Relaxed structures from a DFT study of TaI5 adsorbed on Si-terminated TaSi2(10-12)

They can include metastable forms and reference structures, such as a clean host or a free molecule. Learned potentials proposed many of the starting structures, and made any amorphous part.

A slab (I5Si60Ta28), relaxed in rev-vdW-DF2 with the first 45 atoms held:
93
Lattice="14.3049 0 0 -4.6427 10.6756 0 0 0 25" pbc="T T F"
Si 10.787 1.638 6
Si 6.519 2.264 6.038
Si -0.298 5.197 6
Si 9.74 5.822 6.038
Si 2.923 8.755 6
Si -1.344 9.381 6.038
Si 13.721 0.529 6.488
Si 2.636 4.087 6.488
Si 5.857 7.646 6.488
Ta 8.317 0.564 6.88
Si 4.068 1.101 6.86
Ta 11.538 4.123 6.88
Si 7.289 4.66 6.86
Ta 0.454 7.681 6.88
Si 10.509 8.218 6.86
Ta 0.257 3.004 7.31
Ta 3.478 6.563 7.31
Ta 6.698 10.121 7.31
Ta 1.67 0.107 7.74
Ta 4.891 3.665 7.74
Ta 8.112 7.224 7.74
Si 9.069 3.049 7.759
Si -2.015 6.607 7.759
Si 1.205 10.166 7.759
Si 12.182 1.921 8.132
Si 1.098 5.48 8.132
Si 4.319 9.038 8.132
Si 6.761 2.045 8.581
Si 2.493 2.671 8.62
Si 9.981 5.604 8.581
Si 5.714 6.229 8.62
Si -1.103 9.162 8.581
Si 8.935 9.788 8.62
Si 9.695 0.936 9.069
Si -1.389 4.494 9.069
Si 1.831 8.053 9.069
Si 0.042 1.508 9.442
Si 3.263 5.067 9.442
Si 6.483 8.625 9.442
Ta 4.291 0.971 9.461
Ta 7.512 4.53 9.461
Ta 10.733 8.088 9.461
Ta 10.536 3.411 9.891
Ta -0.548 6.97 9.891
Ta 2.672 10.528 9.891
Ta 11.943 0.524 10.295
Si 5.063 3.463 10.338
Ta 0.867 4.077 10.31
Si 8.262 6.992 10.309
Ta 4.09 7.632 10.304
Si -2.803 10.57 10.312
Si 8.177 2.327 10.712
Si 11.399 5.888 10.691
Si 0.312 9.424 10.713
Si 4.913 10.199 11.137
Si 2.688 2.429 11.229
Si 12.781 3.083 11.156
Si 1.676 6.655 11.194
Si 9.126 9.564 11.19
Si 5.898 5.986 11.276
Si 5.684 1.361 11.659
Si 8.875 4.893 11.71
Si -2.219 8.485 11.688
Ta 0.272 1.412 12.006
Ta 3.468 4.979 12.005
Ta 6.728 8.528 12.002
Si 10.416 1.91 12.211
Si -0.648 5.446 12.189
Si 2.568 9.033 12.238
Ta 3.313 0.213 12.444
Ta 9.768 7.357 12.382
Ta 6.538 3.784 12.522
Ta 11.136 4.454 12.833
Si 12.233 0.294 12.929
Ta 7.956 0.946 12.909
Ta 0.013 8.057 12.899
Si 1.157 3.791 13.033
Si 4.331 7.361 12.961
Si 4.076 2.766 13.207
Si 7.454 6.311 13.165
Si -3.844 9.816 13.203
Si -2.236 6.767 13.526
Si 5.024 9.774 13.51
Si 1.039 10.46 13.518
Si 12.829 2.697 13.566
Si 8.934 3.323 13.627
Si 1.629 6.183 13.597
I -1.289 9.58 15.185
Ta 4.908 1.513 15.273
I 6.041 4.145 15.474
I 7.68 0.846 15.834
I 2.239 2.534 15.818
I 4.771 1.185 18.036

A slab (I5Si60Ta28), relaxed in rev-vdW-DF2 with the first 45 atoms held:
93
Lattice="14.3049 0 0 -4.6427 10.6756 0 0 0 25" pbc="T T F"
Si 10.787 1.638 6
Si 6.519 2.264 6.038
Si -0.298 5.197 6
Si 9.74 5.822 6.038
Si 2.923 8.755 6
Si -1.344 9.381 6.038
Si 13.721 0.529 6.488
Si 2.636 4.087 6.488
Si 5.857 7.646 6.488
Ta 8.317 0.564 6.88
Si 4.068 1.101 6.86
Ta 11.538 4.123 6.88
Si 7.289 4.66 6.86
Ta 0.454 7.681 6.88
Si 10.509 8.218 6.86
Ta 0.257 3.004 7.31
Ta 3.478 6.563 7.31
Ta 6.698 10.121 7.31
Ta 1.67 0.107 7.74
Ta 4.891 3.665 7.74
Ta 8.112 7.224 7.74
Si 9.069 3.049 7.759
Si -2.015 6.607 7.759
Si 1.205 10.166 7.759
Si 12.182 1.921 8.132
Si 1.098 5.48 8.132
Si 4.319 9.038 8.132
Si 6.761 2.045 8.581
Si 2.493 2.671 8.62
Si 9.981 5.604 8.581
Si 5.714 6.229 8.62
Si -1.103 9.162 8.581
Si 8.935 9.788 8.62
Si 9.695 0.936 9.069
Si -1.389 4.494 9.069
Si 1.831 8.053 9.069
Si 0.042 1.508 9.442
Si 3.263 5.067 9.442
Si 6.483 8.625 9.442
Ta 4.291 0.971 9.461
Ta 7.512 4.53 9.461
Ta 10.733 8.088 9.461
Ta 10.536 3.411 9.891
Ta -0.548 6.97 9.891
Ta 2.672 10.528 9.891
Ta 11.945 0.518 10.303
Si 5.057 3.443 10.301
Ta 0.865 4.093 10.313
Si 8.261 7.009 10.3
Ta 4.084 7.645 10.322
Si -2.817 10.559 10.301
Si 8.178 2.327 10.709
Si 11.401 5.883 10.697
Si 0.314 9.438 10.722
Si 1.712 6.655 11.144
Si 4.909 10.178 11.14
Si 2.699 2.467 11.242
Si 12.783 3.072 11.163
Si 9.139 9.584 11.248
Si 5.915 6.027 11.256
Si 5.692 1.362 11.729
Si 8.876 4.937 11.687
Si -2.201 8.495 11.71
Ta 0.294 1.404 12.035
Ta 3.529 4.982 12.012
Ta 6.716 8.517 12.023
Si 2.497 9.02 12.14
Si 10.395 1.929 12.199
Si -0.666 5.446 12.194
Ta 3.319 0.251 12.377
Ta 6.549 3.805 12.373
Ta 9.756 7.363 12.367
Ta 11.127 4.445 12.839
Si 12.237 0.317 12.932
Ta 7.974 0.907 12.88
Si 1.156 3.809 12.939
Ta 0.077 7.977 12.87
Si 4.297 7.505 13.012
Si 4.135 2.694 13.218
Si 7.356 6.229 13.229
Si -3.733 9.789 13.239
Si -2.27 6.788 13.5
Si 12.82 2.703 13.581
Si 8.868 3.369 13.59
Si 1.802 6.144 13.604
Si 5.273 10.025 13.638
Si 0.839 10.432 13.671
Ta 2.49 9.018 14.998
I 7.493 1.144 15.677
I -0.249 8.221 15.684
I 2.738 6.158 16.024
I 5.318 9.151 16.091
I 2.191 9.212 17.974

A slab (I5Si60Ta28), relaxed in rev-vdW-DF2 with the first 45 atoms held:
93
Lattice="14.3049 0 0 -4.6427 10.6756 0 0 0 25" pbc="T T F"
Si 10.787 1.638 6
Si 6.519 2.264 6.038
Si -0.298 5.197 6
Si 9.74 5.822 6.038
Si 2.923 8.755 6
Si -1.344 9.381 6.038
Si 13.721 0.529 6.488
Si 2.636 4.087 6.488
Si 5.857 7.646 6.488
Ta 8.317 0.564 6.88
Si 4.068 1.101 6.86
Ta 11.538 4.123 6.88
Si 7.289 4.66 6.86
Ta 0.454 7.681 6.88
Si 10.509 8.218 6.86
Ta 0.257 3.004 7.31
Ta 3.478 6.563 7.31
Ta 6.698 10.121 7.31
Ta 1.67 0.107 7.74
Ta 4.891 3.665 7.74
Ta 8.112 7.224 7.74
Si 9.069 3.049 7.759
Si -2.015 6.607 7.759
Si 1.205 10.166 7.759
Si 12.182 1.921 8.132
Si 1.098 5.48 8.132
Si 4.319 9.038 8.132
Si 6.761 2.045 8.581
Si 2.493 2.671 8.62
Si 9.981 5.604 8.581
Si 5.714 6.229 8.62
Si -1.103 9.162 8.581
Si 8.935 9.788 8.62
Si 9.695 0.936 9.069
Si -1.389 4.494 9.069
Si 1.831 8.053 9.069
Si 0.042 1.508 9.442
Si 3.263 5.067 9.442
Si 6.483 8.625 9.442
Ta 4.291 0.971 9.461
Ta 7.512 4.53 9.461
Ta 10.733 8.088 9.461
Ta 10.536 3.411 9.891
Ta -0.548 6.97 9.891
Ta 2.672 10.528 9.891
Ta 11.935 0.523 10.293
Si 5.058 3.435 10.344
Ta 0.868 4.073 10.292
Si 8.279 7.013 10.317
Ta 4.093 7.619 10.287
Si -2.788 10.574 10.34
Si 8.177 2.321 10.725
Si 11.405 5.881 10.684
Si 0.314 9.435 10.7
Si 12.775 3.088 11.164
Si 1.684 6.628 11.166
Si 9.127 9.564 11.185
Si 4.893 10.215 11.159
Si 2.682 2.438 11.289
Si 5.91 5.991 11.294
Si 5.693 1.308 11.688
Si 8.881 4.911 11.704
Si -2.2 8.504 11.728
Ta 0.268 1.403 12.019
Ta 3.499 4.983 11.98
Ta 6.71 8.561 11.993
Si 10.41 1.899 12.197
Si -0.695 5.453 12.173
Si 2.553 9.019 12.165
Ta 9.813 7.361 12.372
Ta 3.35 0.224 12.518
Ta 6.55 3.763 12.501
Ta 11.143 4.475 12.837
Ta 0.06 7.967 12.79
Si 12.223 0.284 12.933
Ta 7.926 0.948 12.937
Si 1.091 3.804 12.94
Si 4.297 7.359 12.934
Si 7.512 6.414 13.141
Si -3.859 9.801 13.221
Si 4.161 2.831 13.28
Si 4.957 9.725 13.537
Si 12.783 2.664 13.578
Si 8.959 3.318 13.593
Si 1.63 6.112 13.58
Si -2.185 6.83 13.613
Si 1.033 10.166 13.692
Ta 5.291 1.455 15.146
I 6.606 5.127 15.169
I -1.757 10.524 15.376
I 7.997 1.387 15.83
I 3.275 3.505 15.837
I 5.167 1.118 17.936

A slab (I5Si60Ta28), relaxed in rev-vdW-DF2 with the first 45 atoms held:
93
Lattice="14.3049 0 0 -4.6427 10.6756 0 0 0 25" pbc="T T F"
Si 10.787 1.638 6
Si 6.519 2.264 6.038
Si -0.298 5.197 6
Si 9.74 5.822 6.038
Si 2.923 8.755 6
Si -1.344 9.381 6.038
Si 13.721 0.529 6.488
Si 2.636 4.087 6.488
Si 5.857 7.646 6.488
Ta 8.317 0.564 6.88
Si 4.068 1.101 6.86
Ta 11.538 4.123 6.88
Si 7.289 4.66 6.86
Ta 0.454 7.681 6.88
Si 10.509 8.218 6.86
Ta 0.257 3.004 7.31
Ta 3.478 6.563 7.31
Ta 6.698 10.121 7.31
Ta 1.67 0.107 7.74
Ta 4.891 3.665 7.74
Ta 8.112 7.224 7.74
Si 9.069 3.049 7.759
Si -2.015 6.607 7.759
Si 1.205 10.166 7.759
Si 12.182 1.921 8.132
Si 1.098 5.48 8.132
Si 4.319 9.038 8.132
Si 6.761 2.045 8.581
Si 2.493 2.671 8.62
Si 9.981 5.604 8.581
Si 5.714 6.229 8.62
Si -1.103 9.162 8.581
Si 8.935 9.788 8.62
Si 9.695 0.936 9.069
Si -1.389 4.494 9.069
Si 1.831 8.053 9.069
Si 0.042 1.508 9.442
Si 3.263 5.067 9.442
Si 6.483 8.625 9.442
Ta 4.291 0.971 9.461
Ta 7.512 4.53 9.461
Ta 10.733 8.088 9.461
Ta 10.536 3.411 9.891
Ta -0.548 6.97 9.891
Ta 2.672 10.528 9.891
Ta 11.951 0.52 10.288
Si 5.051 3.467 10.339
Ta 0.848 4.081 10.28
Si 8.276 7.003 10.323
Ta 4.087 7.629 10.333
Si -2.812 10.563 10.31
Si 8.178 2.332 10.694
Si 11.404 5.879 10.688
Si 0.328 9.429 10.707
Si 4.907 10.219 11.145
Si 12.778 3.077 11.159
Si 1.7 6.673 11.207
Si 2.674 2.481 11.293
Si 5.904 5.993 11.26
Si 9.142 9.576 11.261
Si 5.707 1.346 11.636
Si 8.873 4.886 11.747
Si -2.182 8.477 11.709
Ta 0.274 1.391 12.028
Ta 3.499 4.975 11.971
Ta 6.696 8.576 11.998
Si 10.411 1.933 12.167
Si -0.71 5.49 12.183
Si 2.508 9.054 12.206
Ta 3.343 0.235 12.362
Ta 9.811 7.346 12.38
Ta 6.538 3.781 12.461
Ta 7.941 0.924 12.824
Ta 11.14 4.48 12.841
Si 12.177 0.312 12.935
Si 1.078 3.777 12.886
Ta 0.065 8.062 12.912
Si 4.375 7.477 12.983
Si 7.466 6.414 13.11
Si -3.679 9.779 13.234
Si 4.188 2.685 13.254
Si 12.792 2.68 13.571
Si 8.934 3.241 13.63
Si 1.662 5.972 13.572
Si -2.219 6.882 13.619
Si 0.988 10.544 13.627
Si 5.117 9.948 13.654
I 6.334 5.158 15.147
Ta 3.578 6.367 15.176
I 3.202 3.459 15.618
I 1.222 8.134 15.698
I 5.028 8.752 16.091
I 3.584 6.066 17.982

A slab (I5Si60Ta28), relaxed in rev-vdW-DF2 with the first 45 atoms held:
93
Lattice="14.3049 0 0 -4.6427 10.6756 0 0 0 25" pbc="T T F"
Si 10.787 1.638 6
Si 6.519 2.264 6.038
Si -0.298 5.197 6
Si 9.74 5.822 6.038
Si 2.923 8.755 6
Si -1.344 9.381 6.038
Si 13.721 0.529 6.488
Si 2.636 4.087 6.488
Si 5.857 7.646 6.488
Ta 8.317 0.564 6.88
Si 4.068 1.101 6.86
Ta 11.538 4.123 6.88
Si 7.289 4.66 6.86
Ta 0.454 7.681 6.88
Si 10.509 8.218 6.86
Ta 0.257 3.004 7.31
Ta 3.478 6.563 7.31
Ta 6.698 10.121 7.31
Ta 1.67 0.107 7.74
Ta 4.891 3.665 7.74
Ta 8.112 7.224 7.74
Si 9.069 3.049 7.759
Si -2.015 6.607 7.759
Si 1.205 10.166 7.759
Si 12.182 1.921 8.132
Si 1.098 5.48 8.132
Si 4.319 9.038 8.132
Si 6.761 2.045 8.581
Si 2.493 2.671 8.62
Si 9.981 5.604 8.581
Si 5.714 6.229 8.62
Si -1.103 9.162 8.581
Si 8.935 9.788 8.62
Si 9.695 0.936 9.069
Si -1.389 4.494 9.069
Si 1.831 8.053 9.069
Si 0.042 1.508 9.442
Si 3.263 5.067 9.442
Si 6.483 8.625 9.442
Ta 4.291 0.971 9.461
Ta 7.512 4.53 9.461
Ta 10.733 8.088 9.461
Ta 10.536 3.411 9.891
Ta -0.548 6.97 9.891
Ta 2.672 10.528 9.891
Ta 11.954 0.537 10.276
Si 5.042 3.428 10.315
Ta 0.864 4.081 10.295
Si 8.29 7.022 10.333
Ta 4.094 7.651 10.323
Si -2.811 10.558 10.326
Si 8.174 2.325 10.675
Si 11.414 5.871 10.693
Si 0.328 9.441 10.696
Si 2.679 2.445 11.249
Si 12.775 3.103 11.163
Si 5.843 5.962 11.222
Si 1.686 6.643 11.153
Si 4.908 10.207 11.179
Si 9.099 9.566 11.271
Si 5.655 1.353 11.716
Si 8.889 4.861 11.739
Si -2.179 8.439 11.703
Ta 0.262 1.431 12.014
Ta 3.457 4.95 12.01
Ta 6.685 8.559 12.024
Si 10.414 1.921 12.156
Si -0.682 5.477 12.206
Si 2.556 9.006 12.233
Ta 3.36 0.225 12.394
Ta 6.553 3.755 12.389
Ta 9.797 7.346 12.444
Ta 7.932 0.909 12.799
Ta 11.137 4.484 12.845
Ta 0.065 8.033 12.831
Si 12.16 0.347 12.905
Si 1.115 3.911 12.941
Si 7.385 6.362 13.032
Si 4.318 7.352 13.028
Si -3.626 9.871 13.124
Si 4.118 2.673 13.225
Si 12.83 2.712 13.583
Si 8.952 3.205 13.629
Si 1.911 6.421 13.623
Si -2.158 6.854 13.637
Si 1.051 10.424 13.624
Si 5.043 9.919 13.744
I 6.532 4.954 15.128
Ta 5.868 7.86 15.119
I 8.923 8.252 15.139
I 3.369 7.139 16.189
I 5.987 10.453 16.317
I 6.701 7.218 17.822
